Relaxed surfaces of NaBaAlZnSe4 (P4/nbm)

Miller indices refer to the conventional cell with roughly a = 7.7 Å, c = 6.4 Å. A slab's termination, or an adsorbate's site, needn't be the most stable one. Unless it was free, the lattice is the bulk crystal's, which may come from another functional.

A (101) slab (6 Al, 6 Ba, 6 Na, 24 Se and 6 Zn atoms), relaxed in r2SCAN+rVV10:
48
Lattice="7.6353 0 0 0 10.1036 0 0 0 29.2258" pbc="T T F"
Na 3.735 6.391 7.632
Se 5.026 0.343 7.678
Se 1.161 5.175 7.818
Ba 0.056 1.978 8.169
Zn 4.194 2.205 8.721
Se 1.406 9.165 8.716
Se 5.278 4.346 8.899
Al 0.811 6.936 9.244
Se 2.546 2.338 10.519
Se 6.48 7.263 10.524
Ba 3.998 9.32 10.576
Al 3.832 4.346 10.801
Na 7.584 4.133 10.896
Zn 0.11 9.41 10.868
Se 2.507 6.349 11.149
Se 6.427 1.375 11.285
Se 5.047 4.452 12.885
Se 1.383 9.546 12.997
Na 3.785 1.357 13.261
Al 0.033 1.398 13.365
Ba 0.014 6.52 13.417
Zn 3.872 6.553 13.435
Se 1.274 3.45 13.701
Se 5.109 8.644 13.834
Se 6.344 1.471 15.392
Se 2.544 6.666 15.524
Ba 3.804 3.596 15.809
Zn 7.581 3.563 15.791
Al 3.785 8.718 15.86
Na 0.033 8.758 15.965
Se 2.435 0.57 16.229
Se 6.406 5.664 16.341
Se 5.026 8.741 17.94
Se 1.311 3.767 18.077
Na 3.868 5.983 18.33
Zn 3.707 0.706 18.358
Al 7.621 5.769 18.425
Ba 7.455 0.796 18.65
Se 4.973 2.853 18.702
Se 1.272 7.778 18.707
Al 3.007 3.18 19.982
Se 6.175 5.77 20.327
Se 2.411 0.951 20.509
Zn 7.259 7.911 20.505
Ba 3.762 8.138 21.057
Se 2.657 4.941 21.408
Se 6.427 9.773 21.548
Na 0.082 3.725 21.594

A (111) slab (6 Al, 6 Ba, 6 Na, 24 Se and 6 Zn atoms), relaxed in r2SCAN+rVV10 with the first 20 atoms held:
48
Lattice="10.1036 0 0 4.3336 9.127 0 0 0 28.3496" pbc="T T F"
Na 2.885 1.824 12.083
Zn 7.937 1.824 12.083
Zn 5.052 6.387 12.083
Na 10.104 6.387 12.083
Se 10.042 3.155 12.402
Se 5.832 2.648 13.176
Se 12.112 8.696 13.176
Se 8.095 8.311 13.763
Ba 0.718 0.454 14.175
Al 5.77 0.454 14.175
Al 2.885 5.018 14.175
Ba 7.937 5.018 14.175
Se 4.894 6.287 14.587
Se 2.823 2.823 15.174
Se 10.98 5.903 15.174
Se 8.717 2.317 15.947
Na 5.77 3.648 16.266
Zn 10.822 3.648 16.266
Zn 7.937 8.211 16.266
Na 12.989 8.211 16.266
Se 4.13 5.92 8.119
Na 6.281 8.49 8.393
Zn 12.284 4.682 8.451
Se 2.014 2.325 9.028
Se 10.118 5.459 9.115
Se 8.091 1.935 9.571
Ba 5.181 3.345 9.778
Ba 12.32 7.855 9.846
Al 10.085 3.227 9.975
Se 9.086 9.042 10.182
Se 7.193 5.582 11.148
Se 5.226 8.682 11.143
Al 7.464 7.905 11.321
Se 3.02 5.111 11.796
Se 5.635 0.36 16.553
Al 5.525 6.693 17.029
Se 7.762 5.917 17.207
Se 5.795 9.016 17.202
Se 3.903 5.557 18.168
Al 8.673 2.245 18.375
Ba 10.772 6.743 18.503
Ba 3.474 2.126 18.572
Se 10.668 3.536 18.778
Se 8.641 0.012 19.235
Se 6.641 3.147 19.322
Zn 6.475 0.79 19.898
Na 6.708 6.109 19.957
Se 8.859 8.678 20.231

A (301) slab (10 Al, 10 Ba, 10 Na, 40 Se and 10 Zn atoms), relaxed in r2SCAN+rVV10 with the first 28 atoms held:
80
Lattice="7.6353 0 0 0 21.2689 0 0 0 27.7593" pbc="T T F"
Zn 0 7.893 12.098
Ba 3.818 7.893 12.098
Na 0 18.528 12.098
Al 3.818 18.528 12.098
Se 5.106 2.422 12.704
Se 6.347 5.818 12.68
Se 1.288 12.919 12.651
Se 2.53 16.59 12.733
Ba 0 0.347 13.286
Zn 3.818 0.347 13.286
Al 0 10.981 13.286
Na 3.818 10.981 13.286
Se 2.53 5.373 13.839
Se 1.288 9.044 13.921
Se 6.347 16.145 13.892
Se 5.106 19.541 13.868
Na 0 3.435 14.473
Al 3.818 3.435 14.473
Zn 0 14.069 14.473
Ba 3.818 14.069 14.473
Se 1.288 19.095 15.026
Se 2.53 1.497 15.108
Se 5.106 8.598 15.079
Se 6.347 11.994 15.055
Ba 0 6.523 15.661
Zn 3.818 6.523 15.661
Al 0 17.157 15.661
Na 3.818 17.157 15.661
Se 1.449 0.752 7.887
Se 5.463 11.575 8.024
Na 3.446 17.104 8.115
Ba 7.579 8.865 8.547
Zn 4.303 9.64 8.92
Se 4.901 7.417 8.977
Se 2.557 14.415 8.988
Se 0.993 17.997 8.995
Se 6.226 3.83 9.123
Al 0.877 20.257 9.307
Zn 0.056 1.9 9.596
Al 3.896 12.534 9.601
Ba 3.981 1.484 9.665
Na 7.576 12.144 10.058
Se 2.491 10.613 10.176
Se 1.33 6.694 10.314
Se 5.144 17.54 10.363
Se 6.521 21.015 10.363
Ba 0.067 15.513 10.839
Al 7.574 4.795 10.85
Zn 3.83 15.499 10.884
Na 3.943 4.745 10.98
Se 1.388 2.943 11.44
Se 6.351 9.942 11.525
Se 5.136 13.446 11.46
Se 2.485 20.439 11.454
Se 5.102 4.474 16.234
Se 6.317 0.97 16.299
Se 2.43 11.474 16.319
Se 1.333 15.246 16.305
Na 7.51 9.671 16.779
Al 3.879 9.622 16.909
Ba 3.751 20.172 16.92
Zn 7.623 20.186 16.875
Se 2.488 7.722 17.445
Se 4.932 14.671 17.397
Se 6.309 18.145 17.396
Se 1.326 3.803 17.583
Na 3.877 2.273 17.702
Ba 7.472 12.932 18.094
Al 7.557 1.883 18.159
Zn 3.762 12.516 18.163
Al 2.941 15.429 18.452
Se 5.227 10.586 18.636
Se 1.261 0.001 18.771
Zn 7.15 4.776 18.839
Se 6.552 6.999 18.783
Se 2.825 17.689 18.764
Ba 3.874 5.551 19.213
Na 0.372 18.581 19.644
Se 5.99 2.842 19.735
Se 2.369 13.664 19.873

A (212) slab (10 Al, 10 Ba, 10 Na, 40 Se and 10 Zn atoms), relaxed in r2SCAN+rVV10 with the first 32 atoms held:
80
Lattice="10.1036 0 0 4.3336 16.0685 0 0 0 28.8685" pbc="T T F"
Se 5.832 3.93 12.304
Al 2.885 6.478 12.652
Ba 7.937 6.478 12.652
Se 4.894 7.811 12.72
Se 13.05 13.144 12.691
Zn 5.052 14.512 12.652
Na 10.104 14.512 12.652
Se 7.779 0.957 13.106
Se 10.98 7.593 13.386
Se 3.761 0.739 13.773
Ba 0.718 2.072 13.84
Al 5.77 2.072 13.84
Na 2.885 10.106 13.84
Zn 7.937 10.106 13.84
Se 10.042 11.474 13.802
Se 2.823 4.62 14.188
Se 5.832 11.186 14.68
Na 5.77 5.7 15.028
Zn 10.822 5.7 15.028
Ba 7.937 13.734 15.028
Al 12.989 13.734 15.028
Se 8.717 4.332 15.067
Se 4.894 15.068 15.096
Se 7.779 8.213 15.482
Se 10.98 14.849 15.762
Se 3.761 7.995 16.149
Zn 3.603 1.294 16.216
Na 8.655 1.294 16.216
Se 5.708 2.662 16.178
Al 5.77 9.328 16.216
Ba 10.822 9.328 16.216
Se 12.927 11.876 16.564
Se 2.014 2.759 8.213
Na 6.662 16.01 8.411
Ba 5.219 3.751 8.94
Se 4.084 12.959 8.904
Se 8.082 2.166 9.015
Se 7.035 6.279 9.432
Al 10.282 2.799 9.549
Zn 12.246 11.873 9.565
Se 10.077 12.832 10.009
Se 4.78 0.571 10.111
Ba 12.319 15.23 10.104
Na 10.459 7.473 10.161
Se 2.893 5.883 10.306
Zn 5.099 6.833 10.528
Se 12.118 9.801 10.786
Se 0.877 0.447 11.056
Ba 5.204 10.977 11.159
Na 2.951 3.247 11.426
Se 8.119 9.547 11.387
Zn 7.876 2.836 11.456
Se 10.011 4.156 11.457
Al 10.082 10.929 11.459
Al 7.471 15.873 11.496
Se 7.175 13.578 11.926
Se 1.48 2.228 16.942
Al 8.677 4.877 17.409
Se 8.748 11.65 17.412
Na 5.704 12.559 17.442
Zn 10.882 12.97 17.413
Al 5.518 16.002 17.373
Se 10.64 6.259 17.482
Ba 3.451 4.829 17.71
Se 7.778 15.359 17.812
Se 6.64 6.005 18.082
Zn 3.556 8.973 18.341
Se 5.762 9.923 18.562
Na 8.3 8.333 18.708
Ba 6.44 0.576 18.765
Se 13.979 15.235 18.757
Se 8.681 2.974 18.86
Zn 6.513 3.933 19.304
Al 8.477 13.008 19.32
Se 11.723 9.527 19.437
Ba 3.436 12.055 19.929
Se 10.676 13.641 19.854
Se 4.57 2.847 19.964
Na 6.327 15.865 20.457
Se 6.641 13.047 20.655

A (212) slab (16 Al, 16 Ba, 16 Na, 64 Se and 16 Zn atoms), relaxed in r2SCAN+rVV10 with the first 30 atoms held:
128
Lattice="10.1036 0 0 4.3336 16.0685 0 0 0 35.9968" pbc="T T F"
Se 3.761 7.995 16.149
Zn 3.603 1.294 16.216
Na 8.655 1.294 16.216
Se 5.708 2.662 16.178
Al 5.77 9.328 16.216
Ba 10.822 9.328 16.216
Se 12.927 11.876 16.564
Se 1.498 2.374 17.057
Ba 3.603 4.922 17.404
Al 8.655 4.922 17.404
Se 8.717 11.588 17.443
Na 5.77 12.956 17.404
Zn 10.822 12.956 17.404
Se 10.663 6.255 17.472
Se 7.779 15.469 17.858
Se 6.646 6.037 18.139
Se 13.865 15.251 18.525
Al 1.436 0.516 18.592
Ba 6.488 0.516 18.592
Zn 3.603 8.55 18.592
Na 8.655 8.55 18.592
Se 5.708 9.918 18.554
Se 8.593 3.064 18.94
Se 11.602 9.63 19.433
Se 4.383 2.776 19.819
Na 1.436 4.144 19.78
Zn 6.488 4.144 19.78
Ba 3.603 12.178 19.78
Al 8.655 12.178 19.78
Se 10.663 13.511 19.848
Se 2.042 2.825 8.203
Na 2.395 0.023 8.405
Se 4.066 12.95 8.833
Ba 5.222 3.735 8.914
Se 8.129 2.177 8.992
Se 6.934 6.369 9.358
Al 10.363 2.672 9.616
Zn 12.25 11.885 9.567
Na 10.563 7.53 10.014
Se 10.093 12.842 10.047
Se 4.801 0.564 10.067
Ba 12.35 15.247 10.068
Se 2.867 5.882 10.346
Zn 5.041 6.882 10.549
Se 12.148 9.813 10.801
Se 0.901 0.482 11.048
Ba 5.256 11.045 11.088
Zn 7.888 2.812 11.413
Se 10.01 4.156 11.442
Se 8.155 9.575 11.353
Na 2.994 3.215 11.454
Al 10.12 10.943 11.491
Al 7.516 15.883 11.504
Se 7.158 13.604 11.957
Se 5.842 3.943 12.245
Ba 7.987 6.516 12.451
Al 2.863 6.527 12.666
Se 13.114 13.146 12.707
Na 10.397 14.296 12.713
Se 4.874 7.873 12.763
Zn 5.032 14.462 12.809
Se 7.773 0.919 13.063
Se 10.953 7.601 13.405
Se 3.801 0.793 13.712
Na 2.99 10.167 13.719
Al 5.866 2.136 13.805
Zn 7.935 10.088 13.797
Ba 0.678 2.169 13.862
Se 10.048 11.468 13.855
Se 2.83 4.649 14.21
Se 5.839 11.174 14.636
Zn 10.796 5.727 15.023
Na 5.789 5.867 14.968
Se 8.68 4.353 15.067
Ba 7.968 13.689 15.074
Al 13.004 13.738 15.057
Se 4.883 15.129 15.169
Se 7.773 8.205 15.462
Se 10.984 14.86 15.764
Se 3.441 6.646 20.233
Se 6.652 13.301 20.535
Se 9.542 6.377 20.828
Se 1.411 1.084 20.93
Ba 6.457 7.817 20.923
Al 11.524 7.768 20.939
Na 8.636 15.639 21.029
Zn 13.733 15.779 20.974
Se 8.586 10.332 21.36
Se 7.262 0.789 21.787
Ba 9.413 3.269 22.135
Se 4.377 10.038 22.142
Al 4.225 3.302 22.192
Zn 6.489 11.418 22.2
Se 6.29 4.645 22.285
Na 11.435 11.339 22.277
Se 13.575 13.905 22.591
Se 2.318 4.518 22.934
Zn 9.393 7.044 23.187
Se 9.551 13.633 23.234
Na 4.028 7.21 23.284
Se 11.415 8.36 23.29
Al 11.562 14.979 23.331
Ba 6.438 14.99 23.546
Se 4.25 1.495 23.752
Se 7.267 7.903 24.04
Na 7.097 2.223 24.543
Al 6.909 5.624 24.493
Al 4.305 10.563 24.505
Se 10.185 1.281 24.555
Zn 2.203 2.626 24.584
Se 6.27 11.932 24.644
Se 9.19 4.956 24.949
Ba 9.169 10.461 24.909
Se 12.381 11.693 25.196
Zn 9.384 14.624 25.447
Se 11.558 15.624 25.651
Se 5.29 4.873 25.93
Ba 2.075 6.26 25.929
Se 4.332 8.664 25.95
Na 3.862 13.976 25.983
Al 9.832 2.765 26.381
Zn 12.279 9.621 26.43
Se 7.491 15.137 26.639
Se 1.962 3.26 27.005
Ba 4.87 1.702 27.082
Se 10.359 8.556 27.164
Na 7.696 5.414 27.592
Se 8.049 2.613 27.793

A (301) slab (10 Al, 10 Ba, 10 Na, 40 Se and 10 Zn atoms), relaxed in r2SCAN+rVV10 with the first 32 atoms held:
80
Lattice="7.6353 0 0 0 21.2689 0 0 0 28.894" pbc="T T F"
Se 1.288 4.002 12.598
Se 6.347 18.17 12.627
Se 2.53 7.673 12.68
Se 5.106 14.774 12.651
Al 0 2.064 13.233
Na 3.818 2.064 13.233
Ba 0 12.699 13.233
Zn 3.818 12.699 13.233
Se 6.347 7.228 13.839
Se 5.106 10.624 13.815
Se 2.53 17.724 13.786
Se 1.288 0.127 13.868
Zn 0 5.152 14.421
Ba 3.818 5.152 14.421
Na 0 15.787 14.421
Al 3.818 15.787 14.421
Se 6.347 3.077 15.002
Se 1.288 10.178 14.973
Se 5.106 20.95 15.026
Se 2.53 13.849 15.055
Al 0 8.24 15.608
Na 3.818 8.24 15.608
Ba 0 18.875 15.608
Zn 3.818 18.875 15.608
Se 2.53 2.632 16.161
Se 1.288 6.303 16.243
Se 6.347 13.404 16.214
Se 5.106 16.8 16.19
Na 0 0.694 16.796
Al 3.818 0.694 16.796
Zn 0 11.328 16.796
Ba 3.818 11.328 16.796
Se 5.413 2.704 7.973
Ba 7.554 0.02 8.491
Zn 4.279 0.755 8.823
Se 4.89 19.799 8.848
Se 2.44 5.494 8.983
Se 6.094 16.22 9.114
Al 3.824 3.648 9.557
Ba 3.935 13.619 9.708
Na 7.576 3.249 9.985
Zn 7.24 14.311 10.047
Se 2.476 1.674 10.133
Se 6.576 12.107 10.151
Se 1.318 19.057 10.204
Se 5.211 8.608 10.272
Zn 3.813 6.613 10.748
Al 7.541 17.206 10.765
Ba 0.024 6.52 10.902
Na 3.893 17.034 10.957
Se 1.37 15.333 11.338
Se 5.109 4.528 11.403
Se 6.369 1.001 11.471
Se 2.487 11.463 11.457
Ba 3.821 20.241 11.937
Al 3.886 9.579 12.008
Na 7.44 9.658 12.15
Zn 0.034 20.201 12.059
Se 5.022 5.773 17.327
Se 6.336 9.274 17.348
Se 2.479 20.046 17.444
Se 1.352 16.271 17.468
Na 3.847 14.634 17.667
Zn 3.828 3.673 17.98
Ba 7.581 3.849 18.1
Al 7.601 14.37 18.065
Al 3.028 6.554 18.356
Se 5.138 1.662 18.546
Se 6.482 19.438 18.527
Se 2.852 8.804 18.644
Se 1.312 12.458 18.647
Zn 7.631 17.286 19.307
Ba 3.934 17.729 19.253
Na 0.439 9.78 19.553
Al 0.821 20.226 19.594
Se 6.15 15.324 19.724
Se 2.475 4.794 19.807
Se 0.924 1.219 19.877
Na 3.379 2.078 20.72
Se 1.384 18.449 21.011
